Relaxed point defects in S5GaIn3Se (P3m1)

Each is one defect in a periodic cell, named by the atoms that it adds and removes. Nearby atoms may have rearranged, and its site needn't be the most stable one. Unless it was free, the lattice is the bulk crystal's, which may come from another functional.

One interstitial In atom (Ga7In22S35Se7, charge +3), loosely relaxed in r2SCAN+rVV10:
71
Lattice="7.6074 6.5882 0 9.5092 -3.2941 0 3.8037 0 -18.1294" pbc="T T T"
Ga 13.242 -1.103 -17.497
Ga 7.569 2.191 -17.502
Ga 13.258 5.454 -17.495
Ga 9.435 -1.099 -17.379
Ga 11.352 2.182 -17.428
Ga 15.16 2.163 -17.377
Ga 18.985 2.196 -17.373
S 13.16 -1.068 -15.275
S 7.632 2.234 -15.278
S 13.265 5.365 -15.273
S 11.355 2.181 -15.2
S 9.396 -1.08 -15.143
S 15.162 2.113 -15.141
S 19.021 2.212 -15.135
In 5.643 1.078 -14.165
In 11.285 -2.166 -13.579
In 9.495 1.126 -13.59
In 13.193 1.101 -13.577
In 17.133 1.124 -13.584
In 11.371 4.319 -13.566
In 15.159 4.289 -13.58
S 15.165 -0.135 -12.448
S 7.436 0.045 -12.447
S 3.86 0.06 -12.441
S 11.349 -0.01 -12.279
S 9.449 3.283 -12.282
S 13.269 3.278 -12.276
S 17.064 3.28 -12.264
In 5.668 1.094 -10.909
S 9.529 -1.116 -9.356
S 11.4 2.183 -9.341
S 15.199 2.189 -9.314
S 9.502 5.461 -9.318
S 13.439 -1.187 -9.178
S 5.699 -0.998 -9.196
S 7.497 2.109 -9.229
In 11.367 -2.248 -8.08
In 9.55 1.049 -8.078
In 13.302 1.146 -8.075
In 11.361 4.347 -8.056
In 7.584 4.399 -8.08
In 15.271 4.385 -8.091
In 5.732 1.074 -7.61
Se 11.575 -0.054 -6.241
Se 7.757 -0.031 -6.166
Se 9.533 3.269 -6.221
Se 13.371 3.336 -6.205
Se 3.821 -0.056 -6.083
Se 5.824 3.344 -6.105
Se 17.195 3.302 -6.121
In 11.432 2.216 -4.353
In 5.686 -1.105 -4.236
In 9.525 -1.134 -4.235
In 3.807 2.202 -4.249
In 7.634 2.21 -4.245
In 15.228 2.218 -4.233
In 9.501 5.503 -4.191
S 9.558 1.095 -3.093
S 13.3 1.124 -3.072
S 7.591 -2.178 -3.018
S 11.425 -2.172 -2.988
S 5.723 1.11 -3.044
S 7.613 4.396 -3
S 11.399 4.36 -3.032
S 3.756 -0.026 -0.218
S 7.515 -0.014 -0.199
S 11.356 -0.006 -0.211
S 9.47 3.237 -0.198
S 5.673 3.312 -0.201
S 17.054 3.271 -0.216
S 13.264 3.276 -0.108

One interstitial In atom (Ga7In22S35Se7, charge -1), loosely relaxed in r2SCAN+rVV10:
71
Lattice="7.6074 6.5882 0 9.5092 -3.2941 0 3.8037 0 -18.1294" pbc="T T T"
Ga 9.492 -1.137 -17.326
Ga 13.309 -1.13 -17.309
Ga 7.599 2.144 -17.318
Ga 15.212 2.147 -17.324
Ga 11.401 2.158 -17.309
Ga 19.002 2.171 -17.323
Ga 13.293 5.451 -17.309
S 9.514 -1.122 -15.119
S 13.32 -1.123 -15.107
S 7.618 2.165 -15.11
S 11.415 2.169 -15.112
S 15.229 2.162 -15.118
S 9.511 5.467 -15.121
S 13.318 5.457 -15.104
In 11.419 -2.211 -13.496
In 5.719 1.079 -13.497
In 9.52 1.09 -13.49
In 13.325 1.075 -13.497
In 17.132 1.083 -13.498
In 11.435 4.382 -13.5
In 15.235 4.369 -13.497
S 3.815 -0.003 -12.256
S 11.417 -0.008 -12.26
S 9.54 3.299 -12.263
S 13.335 3.273 -12.26
S 7.622 -0.016 -12.247
S 15.229 -0.016 -12.25
S 17.135 3.28 -12.246
S 5.635 -1.146 -9.477
S 7.804 2.339 -9.545
S 9.605 -1.089 -9.407
S 13.203 -1.053 -9.411
S 15.261 2.21 -9.412
S 11.463 2.261 -9.383
S 9.645 5.6 -9.336
In 5.763 1.167 -8.621
In 15.215 4.442 -8.361
In 9.592 1.112 -8.187
In 13.312 1.133 -8.209
In 7.712 4.515 -8.206
In 11.41 -2.154 -7.97
In 11.407 4.407 -7.994
Se 9.429 3.216 -6.302
Se 7.911 -0.609 -6.189
In 6.8 1.73 -6.154
Se 17.28 3.16 -6.157
Se 13.171 3.39 -6.177
Se 11.405 -0.026 -6.147
Se 14.874 0.585 -6.085
Se 3.943 0.065 -6.013
In 11.441 2.193 -4.383
In 9.591 5.494 -4.378
In 5.686 -1.168 -4.232
In 9.584 -1.134 -4.191
In 3.794 2.209 -4.194
In 15.254 2.161 -3.978
In 7.584 2.144 -3.595
S 1.911 1.046 -2.958
S 11.37 4.32 -3.011
S 7.612 -2.192 -2.925
S 9.673 1.041 -2.89
S 13.245 1.092 -2.901
S 7.73 4.487 -2.825
S 5.545 0.959 -2.749
S 3.773 -0.06 -0.092
S 11.413 -0.057 -0.09
S 7.606 -0.04 -0.095
S 9.502 3.246 -0.084
S 5.698 3.254 -0.094
S 13.296 3.257 -0.113
S 7.596 6.558 -0.086

One interstitial In atom (Ga7In22S35Se7, charge -3), loosely relaxed in r2SCAN+rVV10:
71
Lattice="7.6074 6.5882 0 9.5092 -3.2941 0 3.8037 0 -18.1294" pbc="T T T"
S 7.521 -0.049 -18.103
S 9.172 3.556 -18.069
S 11.363 6.409 -18.065
S 11.513 -0.482 -18.008
Ga 11.088 1.963 -17.738
Ga 15.051 2.082 -17.315
Ga 13.25 5.308 -17.266
Ga 9.428 -1.175 -17.247
Ga 7.493 2.207 -17.241
Ga 18.799 2.289 -17.154
Ga 13.341 -1.374 -17.092
S 11.262 2.098 -15.394
S 15.155 2.119 -15.102
S 13.258 5.419 -15.054
S 9.422 -1.216 -15.032
S 7.465 2.139 -15.029
S 18.904 2.272 -14.954
S 13.338 -1.261 -14.899
In 9.464 1.06 -13.659
In 13.23 1.053 -13.617
In 11.339 4.315 -13.604
In 17.056 1.039 -13.405
In 15.124 4.345 -13.445
In 11.352 -2.24 -13.268
In 5.644 1.058 -13.246
S 11.341 0.052 -12.267
S 9.497 3.208 -12.284
S 13.189 3.205 -12.299
S 7.624 -0.038 -12.205
S 15.119 0.041 -12.167
S 3.744 -0.144 -12.122
S 16.999 3.246 -12.15
S 5.682 -1.198 -9.457
S 9.611 -1.098 -9.45
S 13.258 -0.952 -9.472
S 7.617 2.218 -9.463
S 15.162 2.313 -9.395
S 9.491 5.441 -9.38
S 11.433 2.25 -9.24
In 5.635 1.071 -8.489
In 11.459 -2.202 -8.197
In 9.517 1.097 -8.201
In 7.557 4.427 -8.226
In 15.263 4.481 -8.16
In 13.359 1.156 -8.031
In 11.397 4.443 -7.957
Se 7.847 -0.002 -6.45
Se 3.812 0.122 -6.473
Se 5.831 3.534 -6.409
Se 17.197 3.387 -6.168
Se 11.53 0.03 -6.119
Se 9.558 3.381 -6.144
Se 13.393 3.407 -6.117
In 5.924 1.239 -4.866
In 11.427 2.269 -4.481
In 9.516 -1.07 -4.373
In 15.323 2.166 -4.37
In 9.589 5.563 -4.425
In 13.15 -0.856 -3.987
In 5.742 -1.304 -3.904
In 7.839 2.275 -3.327
S 7.808 -2.286 -2.957
S 11.363 -2.225 -2.982
S 13.349 1.385 -2.982
S 11.26 4.341 -2.954
S 9.88 0.981 -2.918
S 7.724 4.673 -2.881
S 6.241 1.337 -1.597
S 9.414 3.167 -0.108
S 11.275 -0.146 -0.001
S 13.123 3.286 -0.035

One interstitial In atom (Ga7In22S35Se7, charge +2, atomic moments summing to 0.6 μB), loosely relaxed in r2SCAN+rVV10:
71
Lattice="7.6074 6.5882 0 9.5092 -3.2941 0 3.8037 0 -18.1294" pbc="T T T"
S 7.599 -0.024 -17.682
Ga 13.343 -1.13 -17.201
Ga 11.367 2.13 -17.2
Ga 15.173 2.209 -17.198
Ga 18.996 2.173 -17.214
Ga 9.697 -1.237 -17.096
Ga 7.592 2.403 -17.086
Ga 13.087 5.344 -17.102
S 13.314 -1.155 -15.008
S 11.385 2.145 -15.006
S 15.21 2.165 -15.005
S 9.496 5.444 -15.017
S 9.51 -1.153 -14.935
S 7.6 2.166 -14.929
S 13.295 5.443 -14.943
In 11.398 -2.248 -13.369
In 13.306 1.049 -13.413
In 17.11 1.043 -13.357
In 11.406 4.348 -13.374
In 5.676 1.07 -13.322
In 9.529 1.06 -13.321
In 15.203 4.313 -13.316
S 3.777 -0.047 -12.122
S 7.6 -0.044 -12.135
S 11.431 -0.049 -12.126
S 15.188 -0.02 -12.119
S 13.289 3.224 -12.123
S 17.118 3.228 -12.111
S 9.519 3.267 -12.114
S 9.477 -1.169 -9.395
S 5.704 -1.119 -9.42
S 13.282 -1.138 -9.395
S 11.424 2.146 -9.417
S 15.215 2.143 -9.361
S 7.579 2.182 -9.402
S 9.52 5.466 -9.379
In 9.499 1.049 -8.311
In 11.394 -2.234 -8.179
In 13.31 1.039 -8.187
In 5.68 1.066 -8.235
In 11.436 4.34 -8.238
In 15.177 4.342 -8.2
In 7.633 4.36 -8.191
Se 11.415 0.074 -6.267
Se 9.58 3.397 -6.268
Se 13.329 3.395 -6.266
Se 3.84 0.122 -6.244
Se 7.612 0.192 -6.245
Se 5.77 3.437 -6.197
Se 17.127 3.432 -6.203
In 5.792 -1.072 -4.572
In 3.857 2.339 -4.589
In 9.453 5.532 -4.575
In 9.402 -0.975 -4.463
In 11.453 2.142 -4.469
In 7.749 2.354 -4.472
In 15.251 2.255 -4.311
S 11.473 -2.137 -3.17
S 11.421 4.504 -3.171
S 7.596 -2.102 -3.105
S 13.325 1.136 -3.125
S 5.72 1.153 -3.144
S 9.539 1.169 -3.12
S 7.679 4.47 -3.092
In 3.838 0.078 -1.975
S 7.619 -0.062 -0.026
S 11.413 0.001 -0.021
S 5.682 3.267 -0.028
S 9.454 3.256 -0.027
S 13.298 3.269 -0.031
S 7.588 6.55 -0.036

One interstitial Ga atom (Ga8In21S35Se7, charge +1), loosely relaxed in r2SCAN+rVV10:
71
Lattice="7.6074 6.5882 0 9.5092 -3.2941 0 3.8037 0 -18.1294" pbc="T T T"
S 7.614 -0.003 -17.938
Ga 13.338 -1.118 -17.256
Ga 11.384 2.151 -17.257
Ga 15.192 2.206 -17.255
Ga 19.007 2.18 -17.274
Ga 9.666 -1.202 -17.205
Ga 7.601 2.368 -17.189
Ga 13.14 5.377 -17.211
S 13.308 -1.146 -15.06
S 11.391 2.153 -15.06
S 15.204 2.161 -15.059
S 9.496 5.447 -15.076
S 9.496 -1.139 -15.033
S 7.598 2.155 -15.02
S 13.311 5.452 -15.041
In 11.388 -2.249 -13.432
In 13.295 1.049 -13.442
In 17.103 1.049 -13.416
In 5.674 1.063 -13.394
In 9.516 1.059 -13.391
In 15.197 4.321 -13.39
In 11.398 4.352 -13.434
S 11.409 -0.056 -12.178
S 3.775 -0.044 -12.185
S 7.594 -0.045 -12.194
S 15.19 -0.03 -12.178
S 13.283 3.239 -12.179
S 17.105 3.242 -12.169
S 9.503 3.263 -12.179
S 5.676 -1.111 -9.384
S 9.46 -1.172 -9.328
S 13.263 -1.137 -9.342
S 11.402 2.144 -9.343
S 15.2 2.141 -9.29
S 7.563 2.204 -9.335
S 9.508 5.474 -9.344
In 5.665 1.068 -8.18
In 9.473 1.052 -8.232
In 11.416 4.355 -8.176
In 11.39 -2.238 -8.098
In 13.299 1.039 -8.097
In 7.637 4.392 -8.095
In 15.145 4.358 -8.131
Se 11.431 0.027 -6.199
Se 3.847 0.095 -6.157
Se 7.615 0.151 -6.193
Se 9.594 3.385 -6.201
Se 13.348 3.395 -6.202
Se 5.775 3.368 -6.123
Se 17.146 3.371 -6.134
In 5.816 -1.077 -4.479
In 3.863 2.343 -4.501
In 9.456 5.517 -4.484
In 9.437 -0.968 -4.413
In 11.444 2.151 -4.418
In 7.73 2.336 -4.414
In 15.258 2.25 -4.273
S 13.328 1.156 -3.056
S 7.639 -2.116 -3.036
S 2.032 1.113 -3.028
S 5.672 1.13 -2.99
S 9.522 1.168 -3.043
S 7.67 4.462 -3.016
S 11.433 4.562 -3.03
Ga 3.852 0.073 -2.111
S 7.632 -0.037 -0.081
S 11.413 0.007 -0.075
S 5.699 3.281 -0.079
S 9.479 3.257 -0.082
S 13.309 3.273 -0.087
S 17.101 3.274 -0.087

One interstitial Ga atom (Ga8In21S35Se7, charge +3), loosely relaxed in r2SCAN+rVV10:
71
Lattice="7.6074 6.5882 0 9.5092 -3.2941 0 3.8037 0 -18.1294" pbc="T T T"
Ga 13.287 -1.092 -17.452
Ga 7.575 2.205 -17.458
Ga 13.282 5.505 -17.451
Ga 9.455 -1.076 -17.383
Ga 11.385 2.205 -17.424
Ga 15.182 2.183 -17.38
Ga 19.007 2.224 -17.376
S 13.308 -1.121 -15.226
S 7.544 2.188 -15.231
S 11.387 2.194 -15.198
S 13.296 5.518 -15.229
S 9.441 -1.059 -15.149
S 15.183 2.139 -15.146
S 19.043 2.215 -15.142
Ga 5.68 1.104 -14.089
In 11.327 -2.156 -13.603
In 13.228 1.092 -13.585
In 17.158 1.13 -13.594
In 9.51 1.157 -13.595
In 11.43 4.338 -13.587
In 15.183 4.318 -13.604
S 15.198 -0.215 -12.525
S 3.959 0.11 -12.524
S 7.388 0.104 -12.53
S 11.362 0 -12.294
S 9.494 3.317 -12.292
S 13.314 3.277 -12.287
S 17.094 3.297 -12.283
In 5.682 1.086 -10.894
S 9.539 -1.118 -9.347
S 11.413 2.182 -9.349
S 15.213 2.182 -9.315
S 9.515 5.463 -9.319
S 13.447 -1.184 -9.191
S 5.707 -0.998 -9.2
S 7.507 2.105 -9.228
In 11.384 -2.251 -8.07
In 9.562 1.053 -8.081
In 13.31 1.142 -8.077
In 11.368 4.339 -8.056
In 7.596 4.395 -8.077
In 15.278 4.381 -8.096
In 5.733 1.077 -7.611
Se 7.736 -0.047 -6.157
Se 11.561 -0.048 -6.242
Se 9.513 3.26 -6.233
Se 13.354 3.338 -6.214
Se 3.801 -0.047 -6.096
Se 5.804 3.344 -6.103
Se 17.177 3.289 -6.111
In 11.438 2.223 -4.358
In 5.701 -1.102 -4.248
In 9.525 -1.129 -4.227
In 3.813 2.207 -4.247
In 7.637 2.218 -4.245
In 15.237 2.226 -4.225
In 9.501 5.515 -4.18
S 9.565 1.106 -3.096
S 13.303 1.131 -3.075
S 7.595 -2.173 -3.008
S 11.431 -2.161 -2.985
S 5.73 1.109 -3.047
S 7.617 4.399 -2.993
S 11.407 4.37 -3.043
S 3.78 0.001 -0.213
S 7.563 -0.002 -0.165
S 11.381 0.013 -0.206
S 5.682 3.319 -0.162
S 9.493 3.287 -0.168
S 17.079 3.294 -0.209
S 13.282 3.3 -0.114

One interstitial Ga atom (Ga8In21S35Se7, charge +2, atomic moments summing to 0.6 μB), loosely relaxed in r2SCAN+rVV10:
71
Lattice="7.6074 6.5882 0 9.5092 -3.2941 0 3.8037 0 -18.1294" pbc="T T T"
S 7.612 -0.012 -17.929
Ga 19.005 2.176 -17.251
Ga 9.676 -1.22 -17.182
Ga 13.339 -1.126 -17.228
Ga 11.384 2.141 -17.23
Ga 15.185 2.203 -17.228
Ga 7.601 2.372 -17.169
Ga 13.132 5.366 -17.188
S 9.495 5.447 -15.052
S 9.495 -1.14 -15.014
S 13.308 -1.146 -15.034
S 7.597 2.151 -15.004
S 11.395 2.151 -15.035
S 15.206 2.159 -15.033
S 13.313 5.455 -15.02
In 11.395 -2.247 -13.417
In 17.109 1.048 -13.406
In 5.676 1.067 -13.379
In 9.519 1.062 -13.383
In 13.303 1.05 -13.424
In 15.202 4.323 -13.379
In 11.401 4.353 -13.422
S 11.412 -0.053 -12.164
S 3.781 -0.047 -12.164
S 7.598 -0.042 -12.18
S 15.2 -0.028 -12.156
S 13.287 3.242 -12.163
S 17.113 3.242 -12.155
S 9.508 3.263 -12.158
S 5.702 -1.119 -9.39
S 13.281 -1.14 -9.368
S 11.425 2.143 -9.377
S 7.579 2.174 -9.354
S 9.475 -1.176 -9.347
S 15.214 2.144 -9.309
S 9.515 5.459 -9.35
In 9.502 1.044 -8.267
In 5.669 1.058 -8.198
In 11.435 4.343 -8.205
In 15.167 4.348 -8.154
In 11.402 -2.244 -8.14
In 13.307 1.029 -8.146
In 7.636 4.356 -8.148
Se 3.831 0.126 -6.176
Se 11.408 0.062 -6.217
Se 7.589 0.193 -6.184
Se 9.597 3.408 -6.208
Se 13.316 3.408 -6.207
Se 5.761 3.418 -6.147
Se 17.142 3.433 -6.145
In 5.795 -1.074 -4.488
In 3.848 2.338 -4.512
In 9.453 5.528 -4.49
In 9.414 -0.973 -4.429
In 11.442 2.15 -4.438
In 7.74 2.345 -4.431
In 15.247 2.248 -4.278
S 7.627 -2.118 -3.061
S 9.534 1.164 -3.077
S 13.31 1.156 -3.08
S 2.031 1.11 -3.036
S 5.646 1.115 -3.017
S 7.656 4.448 -3.04
S 11.425 4.575 -3.044
Ga 3.838 0.072 -2.081
S 7.631 -0.047 -0.061
S 11.406 0.003 -0.051
S 5.701 3.275 -0.06
S 9.472 3.25 -0.064
S 13.304 3.26 -0.069
S 7.59 6.56 -0.069

One interstitial Se atom (Ga7In21S35Se8, charge +2), loosely relaxed in r2SCAN+rVV10:
71
Lattice="7.6074 6.5882 0 9.5092 -3.2941 0 3.8037 0 -18.1294" pbc="T T T"
S 11.404 6.57 -18.117
Ga 9.493 -1.121 -17.383
Ga 7.579 2.198 -17.375
Ga 11.413 2.203 -17.368
Ga 15.204 2.182 -17.309
Ga 13.292 -1.105 -17.243
Ga 19.013 2.177 -17.246
Ga 13.313 5.491 -17.245
S 9.544 -1.19 -15.166
S 7.53 2.24 -15.153
S 11.507 2.25 -15.148
S 15.232 2.187 -15.087
S 13.296 -1.068 -15.008
S 9.537 5.434 -15.014
S 13.375 5.538 -15.017
In 9.526 1.107 -14
In 11.458 -2.27 -13.453
In 17.086 1.137 -13.456
In 15.282 4.38 -13.502
In 5.696 1.141 -13.41
In 13.381 1.145 -13.432
In 11.514 4.43 -13.441
S 7.78 0.094 -12.301
S 11.322 0.053 -12.343
S 9.532 3.198 -12.336
S 13.404 3.344 -12.205
S 17.149 3.327 -12.177
S 3.843 0.007 -12.134
S 15.248 0.017 -12.144
In 9.616 1.165 -10.666
S 11.658 2.25 -9.629
S 15.213 2.154 -9.263
S 9.372 5.565 -9.321
S 5.632 -1.086 -9.168
S 13.299 -1.097 -9.19
S 7.747 2.063 -9.025
S 9.426 -0.865 -8.942
In 11.234 4.281 -8.283
In 13.254 1.111 -8.006
In 15.072 4.292 -7.951
In 11.429 -2.213 -7.942
In 5.627 1.058 -7.855
In 7.578 4.438 -7.937
Se 9.395 1.085 -7.457
Se 13.273 3.115 -6.166
Se 9.617 3.449 -6.211
Se 17.005 3.362 -6.151
Se 5.767 3.199 -6.114
Se 11.246 0.018 -6.001
Se 3.61 0.151 -5.989
Se 7.188 -0.193 -5.769
In 15.129 2.219 -4.304
In 9.393 -1.1 -4.155
In 11.335 2.163 -4.222
In 9.473 5.513 -4.193
In 3.707 2.103 -4.061
In 7.417 2.122 -4.138
In 5.695 -1.089 -3.835
S 7.534 4.399 -3.071
S 9.405 1.147 -2.961
S 13.268 1.075 -3.013
S 11.274 -2.228 -2.873
S 11.335 4.343 -2.934
S 7.615 -2.313 -2.821
S 5.594 1.15 -2.701
S 3.768 -0.024 -0.087
S 7.613 -0.019 -0.079
S 11.36 -0.014 -0.086
S 13.316 3.245 -0.073
S 5.695 3.309 -0.076
S 9.517 3.313 -0.073

One interstitial Se atom (Ga7In21S35Se8, charge +4), loosely relaxed in r2SCAN+rVV10:
71
Lattice="7.6074 6.5882 0 9.5092 -3.2941 0 3.8037 0 -18.1294" pbc="T T T"
S 17.136 3.252 -18.074
Ga 13.313 -1.125 -17.334
Ga 7.636 2.164 -17.337
Ga 11.433 2.162 -17.261
Ga 13.335 5.427 -17.33
Ga 9.508 -1.125 -17.201
Ga 15.237 2.137 -17.204
Ga 19.056 2.168 -17.211
S 13.224 -1.094 -15.113
S 7.712 2.209 -15.116
S 13.333 5.329 -15.109
S 9.458 -1.1 -14.965
S 15.232 2.083 -14.968
S 11.428 2.152 -15.029
S 9.592 5.487 -14.974
In 5.717 1.05 -14.033
In 11.35 -2.182 -13.425
In 9.566 1.101 -13.412
In 13.258 1.076 -13.411
In 17.221 1.104 -13.438
In 11.437 4.287 -13.41
In 15.225 4.259 -13.414
S 15.243 -0.135 -12.299
S 3.913 0.03 -12.296
S 7.512 0.015 -12.278
S 11.419 -0.038 -12.1
S 9.517 3.256 -12.109
S 13.329 3.26 -12.108
S 17.137 3.258 -12.109
In 5.711 1.096 -10.828
S 9.51 -1.099 -9.173
S 11.403 2.202 -9.219
S 15.19 2.234 -9.196
S 9.495 5.437 -9.234
S 13.443 -1.154 -9.076
S 7.442 2.098 -9.011
S 5.671 -0.805 -8.93
In 11.378 -2.288 -8.005
In 7.56 4.436 -7.953
In 9.555 1.072 -7.936
In 13.297 1.166 -7.932
In 11.302 4.328 -7.891
In 15.263 4.376 -7.896
Se 5.639 1.143 -7.484
Se 11.317 0.242 -6.051
Se 5.575 3.51 -6.051
Se 9.358 3.474 -6.077
Se 13.294 3.582 -6.147
Se 3.673 0.241 -6.042
Se 7.519 0.187 -5.971
Se 17.096 3.472 -5.983
In 11.42 2.167 -4.158
In 5.764 -1.097 -4.105
In 9.587 -1.137 -4.069
In 3.858 2.207 -4.082
In 7.644 2.162 -4.057
In 15.263 2.218 -4.065
In 9.488 5.46 -4.109
S 11.432 4.367 -2.984
S 7.634 -2.189 -2.867
S 1.972 1.066 -2.878
S 5.717 1.086 -2.867
S 9.553 1.07 -2.888
S 13.329 1.128 -2.921
S 7.618 4.363 -2.874
S 3.833 -0.057 -0.052
S 11.428 -0.029 -0.053
S 7.581 -0.035 -0.027
S 9.551 3.211 -0.038
S 5.745 3.282 -0.032
S 7.617 6.536 -0.047

One interstitial Se atom (Ga7In21S35Se8, charge -2), loosely relaxed in r2SCAN+rVV10:
71
Lattice="7.6074 6.5882 0 9.5092 -3.2941 0 3.8037 0 -18.1294" pbc="T T T"
S 11.73 0.036 -18.067
S 9.383 3.013 -18.074
S 20.196 3.004 -18.07
S 13.12 3.579 -18.08
S 17.069 3.263 -17.969
Ga 13.769 -0.604 -17.178
Ga 7.875 1.504 -17.15
Ga 11.416 2.205 -17.238
Ga 12.632 5.671 -17.173
Ga 10.043 -1.251 -17.128
Ga 18.623 1.821 -17.106
Ga 15.024 2.694 -17.103
S 13.383 -1.036 -15.011
S 7.699 2.1 -15.002
S 11.431 2.186 -15.002
S 13.245 5.479 -15.018
S 9.669 -1.168 -14.912
S 15.199 2.323 -14.903
S 9.396 5.373 -14.889
In 5.733 1.076 -13.543
In 9.542 1.071 -13.405
In 13.349 1.096 -13.417
In 11.423 4.38 -13.416
In 11.399 -2.189 -13.315
In 17.193 1.103 -13.257
In 15.231 4.336 -13.303
S 3.824 0.02 -12.162
S 7.605 -0.031 -12.154
S 15.271 -0.036 -12.16
S 11.464 0.03 -12.085
S 9.575 3.236 -12.057
S 13.285 3.28 -12.077
S 17.133 3.293 -11.983
S 5.7 -1.121 -9.36
S 9.505 -1.118 -9.358
S 13.298 -1.113 -9.368
S 15.18 2.165 -9.357
S 7.59 2.172 -9.343
S 11.398 2.189 -9.343
S 9.506 5.478 -9.348
In 5.677 1.078 -8.157
In 9.5 1.069 -8.154
In 7.589 4.385 -8.161
In 15.203 4.367 -8.154
In 11.403 -2.213 -8.138
In 13.287 1.071 -8.139
In 11.404 4.378 -8.14
Se 11.414 0.052 -6.254
Se 3.817 0.025 -6.246
Se 7.605 0.011 -6.233
Se 5.696 3.315 -6.223
Se 9.486 3.336 -6.226
Se 13.282 3.328 -6.192
Se 17.067 3.305 -6.246
In 9.442 -1.064 -4.39
In 3.822 2.227 -4.386
In 9.496 5.458 -4.383
In 5.685 -1.1 -4.303
In 7.595 2.219 -4.348
In 11.407 2.201 -4.309
In 15.205 2.219 -4.306
S 11.379 -2.182 -3.277
S 7.598 -2.171 -3.075
S 5.695 1.12 -3.118
S 9.484 1.115 -3.114
S 13.31 1.101 -3.087
S 7.598 4.41 -3.097
S 11.38 4.4 -3.084
S 11.349 0.805 -0.067
S 4.518 -0.421 -0.046
Se 1.955 1.101 -0.05

One interstitial Se atom (Ga7In21S35Se8, charge +3, atomic moments summing to 0.7 μB), loosely relaxed in r2SCAN+rVV10:
71
Lattice="7.6074 6.5882 0 9.5092 -3.2941 0 3.8037 0 -18.1294" pbc="T T T"
S 17.137 3.293 -18.062
Ga 13.304 -1.084 -17.315
Ga 7.629 2.209 -17.319
Ga 13.327 5.469 -17.325
Ga 9.508 -1.082 -17.193
Ga 11.418 2.204 -17.239
Ga 15.227 2.181 -17.205
Ga 19.051 2.21 -17.189
S 13.213 -1.058 -15.093
S 7.693 2.248 -15.095
S 13.324 5.377 -15.104
S 9.461 -1.068 -14.957
S 15.22 2.12 -14.97
S 11.41 2.187 -15.009
S 9.573 5.514 -14.953
In 5.702 1.09 -13.985
In 11.341 -2.167 -13.394
In 9.546 1.128 -13.384
In 13.255 1.114 -13.389
In 17.184 1.133 -13.405
In 11.432 4.33 -13.399
In 15.214 4.293 -13.414
S 15.217 -0.124 -12.275
S 7.487 0.036 -12.279
S 3.916 0.067 -12.265
S 11.411 -0.01 -12.099
S 9.511 3.3 -12.108
S 13.324 3.297 -12.1
S 17.113 3.289 -12.086
In 5.72 1.098 -10.716
S 7.623 2.169 -9.251
S 9.547 -1.095 -9.209
S 11.451 2.197 -9.228
S 15.197 2.224 -9.228
S 9.509 5.502 -9.232
S 13.48 -1.179 -9.002
S 5.694 -0.96 -9.001
In 7.586 4.401 -8.062
In 9.572 1.088 -7.983
In 11.391 -2.245 -7.93
In 13.337 1.179 -7.926
In 11.319 4.353 -7.928
In 15.302 4.388 -7.94
Se 5.695 1.082 -7.434
Se 9.405 3.21 -6.164
Se 11.368 -0.059 -6.092
Se 13.261 3.266 -6.091
Se 7.472 -0.044 -6.001
Se 5.661 3.271 -6.047
Se 17.007 3.298 -6.017
Se 3.591 -0.102 -5.922
In 11.439 2.239 -4.244
In 5.691 -1.051 -4.086
In 9.599 -1.128 -4.107
In 3.815 2.216 -4.128
In 7.612 2.209 -4.148
In 15.229 2.299 -4.065
In 9.538 5.51 -4.03
S 9.557 1.122 -3
S 13.313 1.141 -2.956
S 7.629 -2.114 -2.87
S 5.72 1.154 -2.884
S 7.625 4.404 -2.919
S 11.451 4.356 -2.878
S 1.946 1.136 -2.815
S 3.828 -0.01 -0.038
S 7.581 0.012 -0.021
S 11.419 0.012 -0.039
S 5.738 3.329 -0.018
S 9.534 3.251 -0.027
S 7.607 6.58 -0.039

One interstitial S atom (Ga7In21S36Se7, charge +2), loosely relaxed in r2SCAN+rVV10:
71
Lattice="7.6074 6.5882 0 9.5092 -3.2941 0 3.8037 0 -18.1294" pbc="T T T"
S 7.604 -0.096 -18.091
S 11.431 6.463 -18.121
Ga 13.306 -1.193 -17.283
Ga 11.392 2.116 -17.283
Ga 15.218 2.107 -17.295
Ga 9.522 -1.163 -17.195
Ga 7.573 2.111 -17.197
Ga 19.021 2.108 -17.214
Ga 13.327 5.374 -17.188
S 13.339 -1.242 -15.069
S 11.362 2.166 -15.068
S 15.3 2.184 -15.081
S 9.574 -1.13 -14.973
S 7.587 2.15 -14.975
S 9.521 5.431 -15.012
S 13.348 5.384 -14.963
In 13.352 1.042 -13.828
In 11.468 -2.264 -13.394
In 5.748 1.023 -13.364
In 9.514 1.084 -13.384
In 17.155 1.082 -13.395
In 11.394 4.35 -13.414
In 15.287 4.374 -13.396
S 11.571 0.042 -12.221
S 15.141 0.034 -12.222
S 13.337 3.138 -12.22
S 3.852 -0.063 -12.149
S 7.661 -0.039 -12.108
S 9.519 3.266 -12.134
S 17.164 3.279 -12.144
In 13.289 1.167 -10.357
S 13.469 -1.158 -9.383
S 5.783 -0.934 -9.386
S 9.62 5.579 -9.434
S 9.705 -0.981 -9.347
S 7.756 2.135 -9.269
S 15.307 2.261 -9.304
S 11.344 2.24 -9.192
In 7.726 -2.044 -8.346
In 7.788 4.398 -8.336
In 11.531 4.501 -8.259
In 11.569 -2.095 -8.169
In 5.822 1.212 -8.037
In 9.586 1.059 -7.831
Se 16.915 2.995 -6.265
Se 7.637 -0.25 -6.215
Se 3.43 -0.077 -6.188
Se 11.429 -0.091 -6.039
Se 14.732 1.959 -6.038
S 5.789 2.759 -5.969
Se 9.374 3.19 -6.048
Se 12.97 3.727 -5.942
In 9.553 -1.127 -4.318
In 3.798 2.029 -4.296
In 7.583 2.074 -4.265
In 11.31 2.116 -4.24
In 9.501 5.331 -4.179
In 5.667 -1.279 -3.817
In 15.122 2.032 -3.344
S 1.849 0.966 -3.033
S 9.43 0.994 -2.96
S 5.665 0.993 -2.936
S 7.731 -2.197 -2.798
S 13.066 0.861 -2.841
S 7.682 4.191 -2.826
S 11.294 4.23 -2.792
S 7.594 -0.089 -0.022
S 11.398 -0.105 -0.027
S 5.666 3.204 -0.006
S 9.503 3.198 -0.015
S 13.336 3.223 -0.009
